Relaxed crystal structures

PaSc2 (R-3m), relaxed in r2SCAN:
{"group": "R-3m", "cell": {"a": 3.297, "c": 23.335}, "sites": [["Pa", "3a", 0, 0, 0], ["Sc", "6c", 0, 0, 0.2237]]}

Sc2HfN3 (P-3m1), relaxed in PBEsol:
{"group": "P-3m1", "cell": {"a": 3.164, "c": 7.756}, "sites": [["Sc", "2d", "1/3", "2/3", 0.3372], ["Hf", "1a", 0, 0, 0], ["N", "1b", 0, 0, 0.5], ["N", "2d", "1/3", "2/3", 0.8362]]}
